Relaxed crystal structures

NbSb3O8 (P1), relaxed in HSE06:
{"group": "P1", "cell": {"a": 4.904, "b": 5.512, "c": 23.713, "alpha": 89.95, "beta": 90, "gamma": 90.1}, "sites": [["Nb", "1a", 0, 0, 0], ["Nb", "1a", 0.0025, 0.7463, 0.2498], ["Nb", "1a", 0.4893, 0.2465, 0.2496], ["Nb", "1a", 0.9962, 0.7317, 0.7498], ["Sb", "1a", 0.0444, 0.345, 0.3748], ["Sb", "1a", 0.0487, 0.3463, 0.8743], ["Sb", "1a", 0.4495, 0.8521, 0.8734], ["Sb", "1a", 0.4491, 0.8461, 0.3747], ["Sb", "1a", 0.4922, 0.2317, 0.7475], ["Sb", "1a", 0.4983, 0.4951, 0.4993], ["Sb", "1a", 0.504, 0.5001, 0.9979], ["Sb", "1a", 0.5449, 0.8794, 0.623], ["Sb", "1a", 0.5481, 0.8848, 0.1247], ["Sb", "1a", 0.944, 0.3841, 0.1241], ["Sb", "1a", 0.9511, 0.387, 0.6248], ["Sb", "1a", 0.9964, -0.0045, 0.4995], ["O", "1a", 0.1642, 0.69, 0.8252], ["O", "1a", 0.1591, 0.0181, 0.4205], ["O", "1a", 0.1659, 0.6818, 0.326], ["O", "1a", 0.1652, 0.0254, 0.9193], ["O", "1a", 0.2121, 0.4382, 0.2219], ["O", "1a", 0.2187, 0.455, 0.72], ["O", "1a", 0.2158, 0.7239, 0.5257], ["O", "1a", 0.2272, 0.7392, 0.0216], ["O", "1a", 0.2718, 0.2391, 0.0235], ["O", "1a", 0.2801, 0.2233, 0.5258], ["O", "1a", 0.2741, 0.9536, 0.722], ["O", "1a", 0.2819, 0.9376, 0.222], ["O", "1a", 0.3351, 0.5242, 0.9197], ["O", "1a", 0.3273, 0.1815, 0.326], ["O", "1a", 0.3351, 0.5179, 0.4204], ["O", "1a", 0.3353, 0.1883, 0.8253], ["O", "1a", 0.6585, 0.5411, 0.5755], ["O", "1a", 0.6583, 0.5433, 0.0759], ["O", "1a", 0.6633, 0.2066, 0.6694], ["O", "1a", 0.6657, 0.2042, 0.1708], ["O", "1a", 0.7186, 0.7808, 0.9725], ["O", "1a", 0.7102, 0.7769, 0.4702], ["O", "1a", 0.7267, 0.4903, 0.7734], ["O", "1a", 0.7289, 0.4792, 0.2735], ["O", "1a", 0.7651, -0.0207, 0.2735], ["O", "1a", 0.7653, -0.0099, 0.7717], ["O", "1a", 0.7796, 0.2787, 0.9706], ["O", "1a", 0.7853, 0.2771, 0.4703], ["O", "1a", 0.8274, 0.7042, 0.1705], ["O", "1a", 0.8291, 0.7053, 0.6694], ["O", "1a", 0.8343, 0.0426, 0.0757], ["O", "1a", 0.8355, 0.0398, 0.5756]]}
